Relaxed surfaces of CsLa4W3Ta5O28 (P1)

Miller indices refer to the conventional cell with roughly a = 7.7 Å, b = 7.7 Å, c = 11.6 Å, alpha = 90.0°, beta = 90.0°, gamma = 90.0°. A slab's termination, or an adsorbate's site, needn't be the most stable one. Unless it was free, the lattice is the bulk crystal's, which may come from another functional.

A (001) slab (2 Cs, 8 La, 56 O, 10 Ta and 6 W atoms), relaxed in r2SCAN with the first 50 atoms held:
82
Lattice="7.6819 0 0 -0.009 15.3453 0 0 0 28.742" pbc="T T F"
O 3.935 1.923 12.296
O 3.931 9.596 12.296
O 5.945 0.04 12.353
O 3.956 5.805 12.357
O 5.94 7.712 12.353
O 3.951 13.477 12.357
O 0.163 1.963 12.599
O 5.897 3.856 12.579
O 0.138 5.771 12.604
O 0.159 9.635 12.599
O 5.892 11.529 12.579
O 0.133 13.444 12.604
O 2.018 0.077 12.699
O 2.014 7.749 12.699
La 4.035 0.001 14.285
La 7.67 0.013 14.31
O 2.178 2.293 14.321
La 0.25 3.885 14.337
La 4.023 3.886 14.313
La 4.031 7.674 14.285
La 7.665 7.685 14.31
O 2.174 9.966 14.321
La 0.246 11.557 14.337
La 4.019 11.559 14.313
O 5.726 1.745 14.412
O 2.17 5.457 14.419
O 5.748 5.999 14.412
O 5.721 9.418 14.412
O 2.166 13.13 14.419
O 5.743 13.671 14.412
O 2.123 7.67 15.995
O 2.119 15.342 15.995
O 0.084 1.86 16.091
O 5.993 3.841 16.108
O 0.151 5.896 16.108
O 0.079 9.533 16.091
O 5.989 11.513 16.108
O 0.146 13.569 16.108
O 3.984 2.102 16.434
O 3.928 5.658 16.437
O 3.979 9.775 16.434
O 3.924 13.33 16.437
O 5.78 0.071 16.46
O 5.776 7.743 16.46
W 5.877 1.956 16.647
O 1.839 3.898 16.586
W 2.048 5.773 16.643
W 5.872 9.629 16.647
O 1.835 11.571 16.586
W 2.044 13.446 16.643
Cs 7.618 15.309 8.505
O 6.117 1.978 10.217
O 6.015 5.626 10.2
O 1.917 6.112 10.229
O 6.061 9.771 10.201
O 6.057 13.423 10.22
O 1.864 13.829 10.253
O 1.86 1.652 10.4
O 1.889 9.359 10.379
Ta 5.926 1.968 11.939
Ta 5.907 5.771 11.905
Ta 2.027 5.856 11.916
Ta 5.921 9.633 11.902
Ta 5.901 13.436 11.948
Ta 2.021 13.513 11.949
W 2.041 9.624 12.035
W 2.047 1.969 12.061
O 2.018 3.834 12.129
O 2.01 11.518 12.136
Ta 2.012 1.88 16.737
Ta 5.922 5.754 16.714
Ta 2.007 9.58 16.696
Ta 5.918 13.438 16.763
O 6.07 2.148 18.316
O 1.88 6.117 18.306
O 6.093 9.731 18.335
O 1.901 13.753 18.298
O 1.878 1.616 18.423
O 6.14 5.724 18.443
O 1.823 9.246 18.39
O 6.083 13.241 18.462
Cs 7.667 7.687 20.128
